Relaxed surfaces of BaNaSn (Pnma)

Miller indices refer to the conventional cell with roughly a = 8.7 Å, b = 5.2 Å, c = 9.5 Å. A slab's termination, or an adsorbate's site, needn't be the most stable one. Unless it was free, the lattice is the bulk crystal's, which may come from another functional.

A (211) slab (32 Ba, 32 Na and 32 Sn atoms), relaxed in r2SCAN+rVV10 with the first 38 atoms held:
96
Lattice="13.5523 0 0 -5.3142 20.3844 0 0 0 27.7219" pbc="T T F"
Na 1.249 5.502 11.623
Na 11.108 6.846 11.566
Na 5.368 15.694 11.623
Na 1.675 17.039 11.566
Ba 7.299 8.186 11.655
Ba -2.134 18.378 11.655
Sn 1.873 2.324 11.901
Ba 11.834 3.166 11.876
Sn 5.992 12.516 11.901
Ba 2.401 13.358 11.876
Sn 3.708 7.507 12.154
Sn 7.827 17.699 12.154
Na 8.025 2.165 12.771
Na -1.408 12.357 12.771
Na 4.332 1.07 13.552
Na 8.451 11.262 13.552
Sn -0.784 5.92 14.169
Sn 3.335 16.112 14.169
Ba 0.523 0.069 14.447
Sn 10.484 0.911 14.423
Ba 4.642 10.261 14.447
Sn 1.051 11.103 14.423
Ba 9.177 5.241 14.668
Na 1.675 7.925 14.7
Ba -0.257 15.433 14.668
Na 5.794 18.117 14.7
Na 5.368 6.58 14.758
Ba -2.134 9.264 14.79
Na -4.066 16.773 14.758
Ba 1.985 19.456 14.79
Sn 5.992 3.402 15.035
Ba 2.401 4.244 15.011
Sn -3.441 13.594 15.035
Ba 6.52 14.436 15.011
Sn 7.827 8.585 15.289
Sn -1.606 18.778 15.289
Na 12.144 3.243 15.906
Na 2.711 13.435 15.906
Ba 0.555 1.684 7.41
Ba 4.674 11.876 7.41
Sn 6.274 8.797 8.215
Sn -3.159 18.99 8.215
Na 10.87 3.86 8.346
Na 1.436 14.053 8.346
Na 6.525 5.733 8.38
Na -2.908 15.926 8.38
Ba 2.905 7.553 8.521
Ba 9.767 7.702 8.492
Ba 7.024 17.746 8.521
Ba 0.333 17.895 8.492
Sn -0.046 5.398 8.784
Sn 4.073 15.591 8.784
Sn 11.222 0.77 8.855
Ba 7.992 1.77 8.889
Sn 1.788 10.963 8.855
Ba -1.442 11.962 8.889
Sn 2.351 3.89 9.442
Sn 6.47 14.082 9.442
Na 3.828 0.989 9.596
Na 7.947 11.181 9.596
Sn 8.672 4.868 10.559
Na 4.308 10.188 10.577
Sn -0.762 15.061 10.559
Na -5.125 20.38 10.577
Sn 10.465 9.972 11.153
Sn 1.032 20.164 11.153
Ba 0.455 9.095 11.481
Ba 4.574 19.288 11.481
Ba 5.193 4.192 11.665
Ba 9.312 14.384 11.665
Na 8.436 2.193 16.688
Na -0.997 12.385 16.688
Sn 3.349 6.975 17.348
Sn 7.468 17.168 17.348
Ba 4.564 1.162 17.396
Ba 8.683 11.355 17.396
Sn 1.014 2.091 17.649
Sn 5.133 12.283 17.649
Ba -0.283 6.343 17.659
Ba 3.836 16.535 17.659
Ba 11.322 0.079 17.848
Ba 6.56 5.44 17.822
Ba 1.889 10.271 17.848
Ba -2.873 15.633 17.822
Na 9.62 7.624 17.914
Na 5.59 9.146 17.902
Na 0.187 17.817 17.914
Na -3.844 19.338 17.902
Sn 10.127 4.495 18.099
Sn 0.694 14.688 18.099
Sn -1.627 9.685 18.213
Sn 2.492 19.877 18.213
Na 2.663 4.395 19.027
Na 6.782 14.587 19.027
Na 12.5 3.195 19.745
Na 3.066 13.387 19.745

A (210) slab (16 Ba, 16 Na and 16 Sn atoms), relaxed in r2SCAN+rVV10 with the first 18 atoms held:
48
Lattice="9.638 0 0 0 13.5523 0 0 0 28.5394" pbc="T T F"
Na 0.645 0.213 11.598
Na 4.174 6.989 11.598
Ba 2.937 3.18 12.118
Ba 1.882 9.957 12.118
Sn 1.078 6.365 12.369
Sn 3.741 13.141 12.369
Sn 8.56 1.873 13.759
Sn 5.897 8.649 13.759
Ba 6.701 5.058 14.009
Ba 7.756 11.834 14.009
Na 5.464 1.249 14.53
Na 8.993 8.025 14.53
Na 0.645 4.332 14.913
Na 4.174 11.108 14.913
Ba 1.882 0.523 15.433
Ba 2.937 7.299 15.433
Sn 3.741 3.708 15.684
Sn 1.078 10.484 15.684
Na 8.964 0.008 7.937
Na 5.491 6.783 7.938
Na 4.389 2.841 8.143
Na 0.429 9.618 8.141
Sn 1.419 2.124 9.008
Ba 2.012 5.675 9.046
Sn 3.398 8.899 9.007
Ba 2.803 12.451 9.047
Sn 5.839 4.65 10.232
Sn 8.619 11.427 10.231
Ba 6.674 1.043 10.907
Ba 7.783 7.819 10.908
Na 8.964 3.888 11.086
Na 5.493 10.664 11.085
Ba 7.475 2.305 16.972
Ba 6.98 9.08 16.972
Na 5.526 5.47 17.644
Sn 8.661 5.805 17.597
Na 8.93 12.249 17.642
Sn 5.794 12.582 17.596
Na 3.948 1.628 18.247
Na 0.87 8.404 18.246
Ba 2.098 4.734 18.83
Ba 2.72 11.509 18.83
Sn 0.691 1.346 19.152
Sn 4.126 8.122 19.153
Sn 8.583 3.648 19.93
Sn 5.873 10.423 19.929
Ba 7.277 0.148 20.565
Ba 7.178 6.924 20.565

A (210) slab (24 Ba, 24 Na and 24 Sn atoms), relaxed in r2SCAN+rVV10 with the first 18 atoms held:
72
Lattice="9.638 0 0 0 13.5523 0 0 0 35.1693" pbc="T T F"
Na 0.645 4.332 14.913
Na 4.174 11.108 14.913
Ba 1.882 0.523 15.433
Ba 2.937 7.299 15.433
Sn 3.741 3.708 15.684
Sn 1.078 10.484 15.684
Sn 8.56 5.992 17.074
Sn 5.897 12.768 17.074
Ba 7.756 2.401 17.324
Ba 6.701 9.177 17.324
Na 5.464 5.368 17.845
Na 8.993 12.144 17.845
Na 4.174 1.675 18.228
Na 0.645 8.451 18.228
Ba 1.882 4.642 18.748
Ba 2.937 11.418 18.748
Sn 1.078 1.051 18.999
Sn 3.741 7.827 18.999
Na 8.963 0.135 7.956
Na 5.494 6.911 7.956
Na 4.453 2.813 8.123
Na 0.366 9.59 8.123
Ba 2.131 5.616 9.03
Ba 2.688 12.393 9.03
Sn 1.527 2.103 9.098
Sn 3.292 8.879 9.097
Sn 5.845 4.698 10.201
Sn 8.612 11.474 10.201
Ba 6.639 1.062 10.901
Ba 7.818 7.838 10.901
Na 8.983 3.892 11.001
Na 5.474 10.669 11.001
Na 0.624 0.294 11.656
Na 4.195 7.07 11.655
Ba 3.006 3.205 12.175
Ba 1.813 9.981 12.175
Sn 1.073 6.357 12.289
Sn 3.746 13.133 12.289
Sn 8.552 1.887 13.776
Sn 5.905 8.663 13.776
Ba 6.715 5.049 13.952
Ba 7.742 11.825 13.952
Na 5.446 1.213 14.581
Na 9.012 7.99 14.581
Sn 5.876 3.348 20.345
Sn 8.581 10.124 20.345
Ba 7.686 6.545 20.585
Ba 6.771 13.321 20.585
Na 9.096 2.783 20.948
Na 5.361 9.559 20.948
Na 4.105 5.777 21.763
Na 0.714 12.554 21.763
Ba 3.014 2.003 22.018
Ba 1.805 8.779 22.018
Sn 0.934 5.16 22.495
Sn 3.885 11.936 22.495
Ba 7.117 3.755 23.559
Ba 7.34 10.531 23.559
Na 5.59 0.208 24.324
Sn 8.712 0.464 24.295
Na 8.867 6.985 24.324
Sn 5.745 7.24 24.294
Na 0.942 3.006 24.898
Na 3.877 9.782 24.898
Ba 2.663 6.164 25.538
Ba 2.156 12.94 25.538
Sn 4.175 2.8 25.772
Sn 0.644 9.576 25.772
Sn 5.907 5.086 26.52
Sn 8.551 11.862 26.52
Ba 7.202 1.648 27.227
Ba 7.255 8.424 27.227

A (101) slab (16 Ba, 16 Na and 16 Sn atoms), relaxed in r2SCAN+rVV10:
48
Lattice="10.5746 0 0 0.0167 12.8487 0 0 0 26.5246" pbc="T T F"
Ba 3.967 2.686 8.354
Ba 9.254 2.686 8.354
Na 3.978 6.601 8.542
Na 9.265 6.601 8.542
Ba 1.329 9.32 8.524
Ba 6.616 9.32 8.524
Sn 1.312 0.267 8.739
Sn 6.6 0.267 8.739
Sn 1.335 5.2 9.263
Sn 6.623 5.2 9.263
Na 3.974 11.897 9.607
Na 9.262 11.897 9.607
Sn 3.972 9 10.786
Sn 9.259 9 10.786
Na 1.333 2.515 10.899
Na 6.62 2.515 10.899
Na 1.326 7.549 11.688
Na 6.613 7.549 11.688
Ba 3.974 5.119 11.895
Ba 9.261 5.119 11.895
Sn 3.978 1.326 11.979
Sn 9.266 1.326 11.979
Ba 1.338 11.508 12.111
Ba 6.625 11.508 12.111
Ba 3.966 8.57 14.414
Ba 9.253 8.57 14.414
Sn 1.309 5.903 14.545
Sn 6.596 5.903 14.545
Ba 1.313 2.111 14.63
Ba 6.601 2.111 14.63
Na 3.978 12.529 14.836
Na 9.266 12.529 14.836
Na 3.955 4.715 15.626
Na 9.242 4.715 15.626
Sn 1.332 11.078 15.739
Sn 6.62 11.078 15.739
Na 1.33 8.181 16.917
Na 6.617 8.181 16.917
Sn 3.952 2.029 17.261
Sn 9.239 2.029 17.261
Sn 3.975 6.963 17.785
Sn 9.262 6.963 17.785
Na 1.31 0.629 17.983
Na 6.597 0.629 17.983
Ba 3.975 10.758 18.001
Ba 9.263 10.758 18.001
Ba 1.321 4.544 18.17
Ba 6.608 4.544 18.17

A (311) slab (40 Ba, 40 Na and 40 Sn atoms), relaxed in r2SCAN+rVV10 with the first 40 atoms held:
120
Lattice="16.63 0 0 -4.4582 21.5294 0 0 0 27.9033" pbc="T T F"
Na 1.955 8.689 11.883
Na -0.274 19.454 11.883
Sn 4.258 6.396 11.951
Sn 2.029 17.16 11.951
Na 9.523 9.689 12.206
Na 7.294 20.454 12.206
Ba 7.65 3.498 12.737
Ba 5.776 9.67 12.747
Ba 5.421 14.263 12.737
Ba 3.547 20.434 12.747
Na 3.904 3.479 13.278
Na 1.675 14.244 13.278
Sn 9.169 6.772 13.534
Sn 6.94 17.537 13.534
Na 11.472 4.479 13.602
Na 9.243 15.244 13.602
Ba 14.139 1.824 13.692
Ba 11.91 12.589 13.692
Sn 10.466 1.431 13.829
Sn 8.237 12.196 13.829
Sn -0.396 8.445 14.075
Sn -2.625 19.209 14.075
Ba 12.562 8.052 14.211
Ba 10.332 18.817 14.211
Na 15.228 5.397 14.301
Na 12.999 16.162 14.301
Sn 0.901 3.104 14.37
Sn -1.328 13.868 14.37
Na 6.166 6.397 14.625
Na 3.937 17.162 14.625
Ba 4.294 0.206 15.156
Ba 2.42 6.378 15.166
Ba 2.065 10.971 15.156
Ba 0.191 17.142 15.166
Na 0.548 0.187 15.697
Na -1.682 10.952 15.697
Na 8.115 1.187 16.021
Sn 5.812 3.48 15.952
Na 5.886 11.952 16.021
Sn 3.583 14.245 15.952
Na 4.379 1.012 6.974
Na 2.15 11.777 6.974
Ba -2.042 10.143 8.084
Ba -4.271 20.907 8.084
Na 10.198 9.925 8.504
Na 7.969 20.69 8.504
Ba 4.33 8.55 9.041
Ba 2.101 19.315 9.041
Sn 2.43 2.062 9.1
Sn 1.13 9.934 9.14
Sn 0.201 12.827 9.1
Sn -1.099 20.699 9.14
Na 7.695 1.474 9.22
Na 5.466 12.239 9.22
Ba 5.146 4.275 9.345
Ba 2.917 15.04 9.345
Sn 8.681 4.428 9.441
Sn 6.452 15.193 9.441
Sn 7.407 9.922 9.714
Sn 5.178 20.687 9.714
Na 15.265 2.379 9.867
Na 13.036 13.143 9.867
Ba 11.363 2.224 10.441
Ba 11.13 6.713 10.437
Ba 9.134 12.989 10.441
Ba 8.901 17.477 10.437
Sn 12.459 10.128 10.733
Sn 10.23 20.893 10.733
Sn 4.807 1.083 10.915
Na 7.372 6.944 10.902
Sn 2.578 11.848 10.915
Na 5.143 17.709 10.902
Na 14.901 7.757 11.168
Na 12.672 18.521 11.168
Ba 0.996 4.915 11.332
Ba -1.233 15.679 11.332
Sn 13.923 4.739 11.411
Sn 11.694 15.504 11.411
Ba 1.338 0.471 12.011
Ba -0.891 11.236 12.011
Ba 8.732 9.405 15.893
Ba 6.503 20.17 15.893
Sn 12.777 5.137 16.492
Sn 10.548 15.902 16.492
Ba 9.074 4.961 16.572
Ba 6.845 15.726 16.572
Na 11.799 2.119 16.735
Na 9.57 12.884 16.735
Na 2.698 2.932 17.001
Sn 5.263 8.793 16.989
Na 0.469 13.697 17.001
Sn 3.034 19.558 16.989
Sn 12.012 10.513 17.17
Sn 9.783 21.278 17.17
Ba 15.57 3.163 17.467
Ba -1.293 7.652 17.462
Ba 13.341 13.928 17.467
Ba -3.522 18.417 17.462
Na 11.435 7.498 18.036
Na 9.206 18.262 18.036
Sn 0.434 10.719 18.189
Sn -1.795 21.484 18.189
Sn 1.389 5.448 18.463
Sn -0.84 16.213 18.463
Ba 4.925 5.601 18.558
Ba 2.695 16.366 18.558
Na 2.375 8.402 18.683
Na 0.146 19.166 18.683
Sn 7.64 7.814 18.804
Sn 6.711 10.707 18.763
Sn 5.411 18.579 18.804
Sn 4.482 21.471 18.763
Ba 5.74 1.326 18.862
Ba 3.511 12.091 18.862
Na 14.273 10.715 19.4
Na 12.044 21.48 19.4
Ba 9.883 10.498 19.82
Ba 7.654 21.263 19.82
Na 5.691 8.864 20.93
Na 3.462 19.628 20.93

A (201) slab (40 Ba, 40 Na and 40 Sn atoms), relaxed in r2SCAN+rVV10:
120
Lattice="10.5746 0 0 0.0167 21.0657 0 0 0 34.2616" pbc="T T F"
Na 3.999 20.185 6.851
Na 9.287 20.185 6.851
Ba 1.342 2.508 7.932
Ba 6.629 2.508 7.932
Na 1.354 16.551 8.436
Na 6.641 16.551 8.436
Sn 1.356 20.089 8.6
Sn 6.643 20.089 8.6
Ba 1.354 12.64 8.801
Ba 6.641 12.64 8.801
Sn 3.984 0.749 9.634
Sn 9.271 0.749 9.634
Sn 3.997 14.875 9.584
Sn 9.284 14.875 9.584
Sn 1.346 5.585 9.704
Sn 6.634 5.585 9.704
Ba 3.99 8.088 10.088
Ba 9.277 8.088 10.088
Na 3.989 4.125 10.226
Na 9.276 4.125 10.226
Ba 3.998 18.309 10.726
Ba 9.286 18.309 10.726
Sn 1.349 10.366 11.5
Sn 6.637 10.366 11.5
Na 1.355 20.965 11.538
Na 6.643 20.965 11.538
Na 3.995 12.228 11.603
Na 9.282 12.228 11.603
Ba 1.352 14.966 12.207
Ba 6.639 14.966 12.207
Na 1.345 7.322 12.427
Na 6.633 7.322 12.427
Ba 1.343 3.528 12.705
Ba 6.63 3.528 12.705
Sn 3.988 5.845 13.211
Sn 9.275 5.845 13.211
Sn 1.355 18.406 13.318
Sn 6.642 18.406 13.318
Ba 3.99 9.565 14.108
Ba 9.277 9.565 14.108
Ba 3.999 20.729 14.319
Ba 9.286 20.729 14.319
Na 1.348 12.092 14.531
Na 6.635 12.092 14.531
Na 3.997 17.109 14.478
Na 9.284 17.109 14.478
Sn 3.993 13.898 14.561
Sn 9.28 13.898 14.561
Na 3.984 3.471 15.668
Na 9.271 3.471 15.668
Sn 1.339 1.648 15.751
Sn 6.626 1.648 15.751
Ba 1.341 6.092 15.977
Ba 6.629 6.092 15.977
Na 1.352 19.488 16.411
Na 6.639 19.488 16.411
Ba 1.351 15.781 16.564
Ba 6.638 15.781 16.564
Sn 1.344 9.652 16.66
Sn 6.631 9.652 16.66
Sn 3.993 18.268 17.602
Sn 9.281 18.268 17.602
Ba 3.987 12.139 17.698
Ba 9.274 12.139 17.698
Na 3.986 8.432 17.851
Na 9.273 8.432 17.851
Ba 3.98 0.763 18.284
Ba 9.267 0.763 18.284
Sn 3.982 5.206 18.51
Sn 9.269 5.206 18.51
Na 1.337 3.384 18.594
Na 6.624 3.384 18.594
Sn 1.345 14.022 19.701
Sn 6.632 14.022 19.701
Na 3.99 15.829 19.73
Na 9.277 15.829 19.73
Na 1.34 10.811 19.784
Na 6.628 10.811 19.784
Ba 1.339 7.191 19.943
Ba 6.626 7.191 19.943
Ba 1.348 18.355 20.153
Ba 6.635 18.355 20.153
Sn 3.982 9.514 20.944
Sn 9.27 9.514 20.944
Sn 1.333 1.01 21.05
Sn 6.62 1.01 21.05
Ba 3.978 3.326 21.556
Ba 9.265 3.326 21.556
Na 3.992 20.598 21.834
Na 9.279 20.598 21.834
Ba 3.986 12.954 22.054
Ba 9.273 12.954 22.054
Na 3.982 6.955 22.723
Na 9.269 6.955 22.723
Na 1.342 15.692 22.658
Na 6.63 15.692 22.658
Sn 3.988 17.554 22.762
Sn 9.275 17.554 22.762
Ba 1.339 9.611 23.536
Ba 6.626 9.611 23.536
Na 1.332 2.73 24.035
Na 6.62 2.73 24.035
Ba 1.348 19.833 24.173
Ba 6.635 19.833 24.173
Sn 3.974 1.269 24.557
Sn 9.262 1.269 24.557
Sn 1.337 6.105 24.628
Sn 6.624 6.105 24.628
Sn 1.341 13.045 24.678
Sn 6.628 13.045 24.678
Ba 3.983 15.28 25.461
Ba 9.271 15.28 25.461
Sn 3.982 7.831 25.662
Sn 9.269 7.831 25.662
Na 3.983 11.369 25.826
Na 9.271 11.369 25.826
Ba 3.979 4.346 26.329
Ba 9.266 4.346 26.329
Na 1.338 7.735 27.411
Na 6.625 7.735 27.411

A (102) slab (24 Ba, 24 Na and 24 Sn atoms, net moment 1.7 μB), relaxed in r2SCAN+rVV10 with the first 26 atoms held:
72
Lattice="10.5746 0 0 0.0335 19.5366 0 0 0 28.3753" pbc="T T F"
Ba 1.324 1.578 12.092
Ba 6.611 1.578 12.092
Na 3.97 4.618 12.394
Na 9.258 4.618 12.394
Na 1.334 7.528 12.561
Na 6.621 7.528 12.561
Ba 3.98 10.568 12.863
Ba 9.267 10.568 12.863
Na 3.995 18.718 13.367
Na 9.283 18.718 13.367
Ba 3.988 14.784 14.042
Ba 9.276 14.784 14.042
Sn 3.982 7.237 14.377
Sn 9.269 7.237 14.377
Sn 1.348 17.309 14.549
Sn 6.635 17.309 14.549
Sn 3.973 2.228 14.597
Sn 9.26 2.228 14.597
Sn 1.339 12.3 14.769
Sn 6.626 12.3 14.769
Ba 1.332 4.753 15.105
Ba 6.62 4.753 15.105
Na 1.325 0.818 15.779
Na 6.613 0.818 15.779
Ba 1.341 8.969 16.284
Ba 6.628 8.969 16.284
Ba 1.335 13.16 8.305
Na 4.034 16.654 8.302
Na 9.243 16.689 8.326
Na 1.321 0.005 8.392
Na 6.603 0.032 8.413
Ba 3.958 3.161 8.914
Ba 9.261 3.186 8.867
Na 4.398 11.395 9.185
Na 8.846 11.404 9.194
Ba 3.926 7.38 9.929
Ba 9.311 7.39 9.94
Sn 4.007 19.313 10.037
Sn 1.34 10.069 10.14
Sn 9.27 19.363 10.053
Sn 6.618 4.881 10.426
Sn 3.856 14.321 10.386
Sn 9.399 14.337 10.382
Sn 1.318 4.841 10.481
Sn 6.617 9.722 10.488
Ba 1.346 16.876 11.043
Ba 6.637 16.766 11.064
Na 6.627 12.976 11.362
Na 1.338 12.967 11.76
Na 3.98 12.007 16.527
Na 9.303 12.001 16.524
Na 6.684 14.924 16.584
Na 1.357 15.057 16.794
Ba 4.09 17.976 16.938
Ba 9.34 18.168 17.022
Sn 8.483 2.642 17.38
Na 4.147 6.512 17.698
Na 9.417 6.196 17.854
Ba 4.12 2.569 18.266
Sn 0.637 2.929 18.274
Sn 4.153 14.66 18.452
Sn 9.212 14.658 18.452
Sn 6.751 4.776 18.687
Sn 9.318 9.528 18.705
Sn 4.006 9.565 18.724
Sn 6.858 0.416 18.934
Ba 6.675 12.058 19.113
Ba 1.369 12.266 19.08
Na 6.762 7.856 19.881
Na 1.386 8.272 20.016
Ba 6.753 16.595 19.966
Ba 8.689 2.705 20.701

A (012) slab (16 Ba, 16 Na and 16 Sn atoms, net moment 3.7 μB), relaxed in r2SCAN+rVV10 with the first 18 atoms held:
48
Lattice="8.4969 0 0 -0.0208 14.3078 0 0 0 29.9575" pbc="T T F"
Ba 0.13 11.351 12.377
Na 2.929 8.566 13.241
Ba 4.378 12.061 13.156
Sn 6.185 8.854 13.565
Sn 2.291 5.453 13.746
Na 5.547 5.742 14.07
Ba 4.098 2.246 14.155
Ba 8.346 2.957 14.934
Na 1.288 13.765 15.023
Sn 6.529 14.06 15.34
Sn 1.936 10.648 15.532
Na 7.177 10.943 15.85
Ba 0.14 7.444 15.939
Ba 4.389 8.154 16.718
Na 2.939 4.658 16.803
Sn 6.195 4.947 17.126
Sn 2.302 1.546 17.308
Na 5.558 1.834 17.632
Na 6.739 5.154 7.843
Na 1.299 7.249 7.827
Sn 0.875 4.255 8.879
Ba 8.059 0.902 9.031
Sn 0.022 10.006 9.043
Ba 3.786 2.263 9.076
Na 2.476 12.193 9.124
Sn 2.425 9.235 10.129
Na 5.513 10.2 10.071
Sn 5.002 13.625 10.184
Sn 6.693 3.749 10.714
Ba 3.973 6.149 10.817
Ba 8.369 6.858 11.415
Sn 2.262 0.126 11.495
Na 1.281 3.222 11.678
Na 6.985 0.644 12.339
Ba 4.133 12.699 17.512
Na 1.532 9.814 18.395
Ba 8.384 13.336 18.462
Na 7.189 7.097 19.184
Ba 0.087 3.597 19.344
Sn 6.263 10.247 19.293
Sn 1.822 6.779 19.46
Ba 4.195 4.072 19.891
Na 3.152 0.304 20.475
Sn 6.271 1.214 20.577
Sn 3.139 11.356 20.626
Ba 4.306 8.315 21.34
Ba 0.43 9.357 21.543
Na 5.851 12.567 21.494

A (012) slab (24 Ba, 24 Na and 24 Sn atoms, net moment 3.7 μB), relaxed in r2SCAN+rVV10 with the first 18 atoms held:
72
Lattice="8.4969 0 0 -0.0208 14.3078 0 0 0 37.0807" pbc="T T F"
Ba 0.14 7.444 15.939
Ba 4.389 8.154 16.718
Na 2.939 4.658 16.803
Sn 6.195 4.947 17.126
Sn 2.302 1.546 17.308
Na 5.558 1.834 17.632
Ba 4.087 12.647 17.717
Ba 8.336 13.357 18.496
Na 1.299 9.857 18.585
Sn 6.54 10.152 18.902
Sn 1.947 6.74 19.094
Na 7.188 7.036 19.411
Ba 0.151 3.536 19.5
Ba 4.399 4.246 20.279
Na 2.95 0.751 20.364
Sn 6.206 1.039 20.688
Sn 2.291 11.946 20.87
Na 5.547 12.234 21.193
Na 6.788 4.947 7.745
Na 1.249 7.149 7.859
Sn 0.926 4.144 8.885
Ba 8.101 0.761 9.077
Ba 3.823 2.15 9.124
Sn 0.044 9.985 9.259
Na 2.562 12.11 9.276
Sn 2.478 9.098 10.067
Na 5.519 10.158 10.26
Sn 5.055 13.563 10.438
Sn 6.736 3.678 10.607
Ba 4.071 6.098 10.864
Ba 8.421 6.755 11.423
Sn 2.311 0.055 11.568
Na 1.268 3.16 11.748
Na 7.036 0.827 12.401
Ba 0.008 11.536 12.488
Na 2.878 8.551 13.306
Sn 6.162 8.805 13.324
Ba 4.367 11.996 13.458
Sn 2.312 5.406 13.788
Na 5.533 5.739 14.126
Ba 4.086 2.159 14.152
Na 1.312 13.817 14.973
Ba 8.386 3.054 15.22
Sn 6.618 14.107 15.313
Sn 1.882 10.653 15.543
Na 7.188 10.918 15.865
Ba 4.1 8.745 21.307
Ba 8.389 9.408 22.068
Na 1.359 5.971 22.184
Sn 6.65 6.157 22.381
Sn 1.945 2.848 22.595
Ba 0.146 13.821 22.887
Na 7.204 3.048 23.026
Ba 4.346 0.37 23.935
Na 2.866 11.217 23.868
Sn 6.141 11.433 24.22
Na 5.667 8.295 24.515
Ba 4.214 4.933 24.674
Sn 2.367 8.074 24.762
Na 1.389 1.982 25.434
Ba 8.388 5.522 25.561
Na 7.24 13.601 26.168
Sn 6.297 2.389 26.471
Sn 1.813 13.232 26.509
Ba 8.467 10.072 26.553
Ba 4.099 10.365 26.925
Sn 6.127 7.559 27.51
Sn 3.338 3.243 27.641
Na 3.094 6.589 27.768
Ba 4.441 0.186 28.398
Ba 0.542 1.454 28.649
Na 5.901 4.69 28.67

A (310) slab (40 Ba, 40 Na and 40 Sn atoms, net moment 3.4 μB), relaxed in r2SCAN+rVV10 with the first 56 atoms held:
120
Lattice="9.638 0 0 0 35.9591 0 0 0 29.8475" pbc="T T F"
Na 4.174 2.551 12.329
Ba 1.882 5.563 12.293
Na 4.174 20.53 12.329
Ba 1.882 23.543 12.293
Na 8.993 17.429 12.521
Na 8.993 35.409 12.521
Ba 6.701 14.417 12.557
Ba 6.701 32.396 12.557
Sn 8.56 11.241 12.897
Sn 8.56 29.22 12.897
Sn 1.078 2.079 13.202
Sn 1.078 20.059 13.202
Ba 2.937 16.883 13.543
Ba 2.937 34.862 13.543
Na 0.645 13.87 13.578
Na 0.645 31.85 13.578
Ba 7.756 7.757 13.806
Na 5.464 10.769 13.771
Ba 7.756 25.736 13.806
Na 5.464 28.749 13.771
Sn 5.897 4.581 14.147
Sn 5.897 22.56 14.147
Sn 3.741 13.399 14.451
Sn 3.741 31.379 14.451
Na 4.174 7.21 14.828
Ba 1.882 10.223 14.792
Na 4.174 25.19 14.828
Ba 1.882 28.202 14.792
Na 8.993 4.109 15.02
Na 8.993 22.089 15.02
Ba 6.701 1.097 15.055
Ba 6.701 19.076 15.055
Sn 8.56 15.9 15.396
Sn 8.56 33.88 15.396
Sn 1.078 6.739 15.701
Sn 1.078 24.719 15.701
Ba 2.937 3.563 16.041
Ba 2.937 21.542 16.041
Na 0.645 0.55 16.077
Na 0.645 18.53 16.077
Ba 7.756 12.417 16.305
Na 5.464 15.429 16.269
Ba 7.756 30.396 16.305
Na 5.464 33.408 16.269
Sn 5.897 9.24 16.645
Sn 5.897 27.22 16.645
Sn 3.741 0.079 16.95
Sn 3.741 18.059 16.95
Na 4.174 11.87 17.326
Ba 1.882 14.882 17.291
Na 4.174 29.85 17.326
Ba 1.882 32.862 17.291
Na 8.993 8.769 17.519
Na 8.993 26.748 17.519
Ba 6.701 5.757 17.554
Ba 6.701 23.736 17.554
Ba 7.608 33.736 8.313
Na 5.961 2.25 8.454
Ba 6.215 7.588 8.613
Na 0.596 3.989 8.725
Ba 2.231 7.337 8.681
Sn 3.871 4.417 9.267
Sn 5.871 30.994 9.395
Na 4.424 15.837 9.608
Na 3.991 33.541 9.594
Ba 2.576 1.044 9.848
Sn 8.826 0.579 9.851
Na 9.012 12.784 10.008
Na 8.954 30.837 10.137
Sn 8.87 6.478 10.206
Ba 2.185 18.608 10.163
Ba 6.539 27.66 10.165
Sn 0.862 33.824 10.3
Sn 1.341 15.265 10.632
Sn 8.438 24.485 10.634
Sn 6.718 10.271 10.817
Sn 6.044 35.952 10.852
Na 0.285 9.238 11.05
Na 0.685 27.02 11.1
Ba 3.052 12.252 11.199
Ba 2.918 30.242 11.214
Ba 7.774 21.058 11.388
Na 5.418 24.192 11.361
Ba 7.729 3.42 11.501
Na 5.413 6.051 11.507
Sn 4.067 8.906 11.462
Sn 5.723 17.953 11.512
Sn 3.683 26.763 11.994
Sn 8.502 2.536 17.853
Sn 0.904 11.347 18.336
Na 0.594 23.248 18.34
Ba 2.91 25.879 18.347
Sn 8.886 20.393 18.386
Na 0.599 5.107 18.487
Ba 2.955 8.241 18.46
Ba 7.871 17.048 18.649
Ba 7.737 35.016 18.633
Na 5.505 2.279 18.747
Na 5.104 20.061 18.797
Sn 1.899 19.028 19.031
Sn 1.225 29.306 18.996
Sn 3.619 4.814 19.214
Sn 6.16 14.034 19.216
Sn 5.681 31.434 19.548
Sn 4.051 22.821 19.641
Ba 1.72 1.639 19.682
Ba 7.004 10.692 19.685
Na 4.135 34.421 19.711
Na 4.193 16.515 19.839
Ba 7.396 28.255 20
Sn 4.007 28.72 19.997
Na 9.243 13.462 20.239
Na 8.81 31.718 20.254
Sn 1.052 34.264 20.452
Sn 8.69 24.883 20.581
Na 5.415 25.31 21.122
Ba 1.396 21.711 21.234
Ba 7.05 21.963 21.167
Na 1.142 27.049 21.393
Ba 2.789 31.522 21.535
